Relaxed point defects in InAs2O6 (R3c)

Each is one defect in a periodic cell, named by the atoms that it adds and removes. Nearby atoms may have rearranged, and its site needn't be the most stable one. Unless it was free, the lattice is the bulk crystal's, which may come from another functional.

One O vacancy (As24In12O71), relaxed in HSE06:
107
Lattice="0 -5.2088 7.5783 0 10.4177 7.5783 -13.5329 13.0221 -7.5783" pbc="T T T"
O -11.775 12.604 -5.002
O -9.712 8.963 -3.654
O -9.791 11.555 -3.598
As -10.918 12.957 -3.569
O -12.073 12.21 -2.363
In -8.969 10.361 -1.918
In -13.452 18.038 -1.901
As -13.394 13.048 -1.615
O -8.425 8.316 -1.23
O -12.789 16.063 -1.243
O -12.638 19.819 -1.112
O -8.102 12.143 -0.989
O -3.693 4.16 -0.924
O -10.682 10.514 -0.761
O -6.093 7.913 0.185
O -10.499 15.759 0.248
O -13.026 22.153 0.151
O -3.878 6.525 0.306
As -7.766 8.168 0.296
As -12.184 15.953 0.313
As -12.386 20.592 0.326
As -3.233 4.958 0.448
O -12.784 9.23 0.357
As -7.777 12.799 0.493
O -8.283 14.44 0.451
As -11.629 10.447 0.581
O -8.084 9.793 0.798
O -12.637 17.562 0.766
O -3.723 1.935 0.853
O -7.953 4.226 0.972
O -12.374 11.888 1.004
O -8.476 7.145 1.393
O -12.849 14.884 1.396
O -8.833 12.058 1.649
O -13.346 19.89 1.569
O -3.99 4.291 1.841
In -0.126 0.078 1.865
In -4.645 7.901 1.948
O -10.607 10.05 1.93
O -6.064 2.63 2.052
In -9.128 15.735 2.143
In -9.286 5.329 2.241
As -8.88 10.395 2.28
As -13.373 18.248 2.262
As -4.292 2.635 2.404
O -1.557 1.622 2.545
O -10.653 17.165 2.641
O -6.093 9.366 2.658
O -2.683 7.784 2.77
O -7.145 15.826 2.904
O -5.298 6.302 3.088
O -9.557 14.031 3.218
O -0.625 3.793 3.913
O -0.753 6.377 4
O -5.294 11.591 4.01
As -1.275 2.226 4.08
O -5.372 14.199 4.121
As -10.417 17.87 4.146
As -1.828 7.693 4.183
As -5.856 10.007 4.183
O -11.806 12.988 4.283
As -6.318 15.603 4.318
O -7.309 5.123 4.374
O -0.036 1.106 4.492
As -5.691 5.51 4.482
O -4.625 8.899 4.648
As -10.181 13.291 4.552
O -9.268 16.664 4.638
O -5.395 1.264 4.818
O -4.767 4.14 4.798
O -9.395 11.84 4.934
O -2.476 2.192 5.225
O -11.66 17.887 5.239
O -7.103 9.935 5.296
O -2.869 7.215 5.469
O -1.152 -1.188 5.596
O -7.377 15.205 5.618
In -4.551 12.886 5.734
O -5.413 6.551 5.839
O -9.881 14.302 5.913
In -4.395 2.583 6.173
As -4.347 7.933 6.154
As -8.95 15.816 6.194
O -4.002 10.909 6.404
In -8.617 10.759 6.517
O -1.695 5.192 6.776
O -6.353 12.978 6.846
O -1.649 10.566 7.716
As -3.317 10.755 7.925
O -3.733 3.969 7.993
As -2.6 5.226 8.156
O -8.247 11.94 8.257
As -7.115 13.222 8.299
O -1.614 -0.193 8.404
O -10.804 15.372 8.424
O -3.404 6.65 8.539
O -6.223 7.527 8.67
O -3.964 9.677 9.007
O -1.567 4.917 9.504
In -0.071 0.046 9.828
In -4.532 7.83 9.957
O -1.057 8.9 10.436
O -3.031 7.749 11.744
As -1.373 8.141 11.863
O -0.52 6.746 12.248
O -1.029 3.852 12.27
In -0.069 5.192 13.635
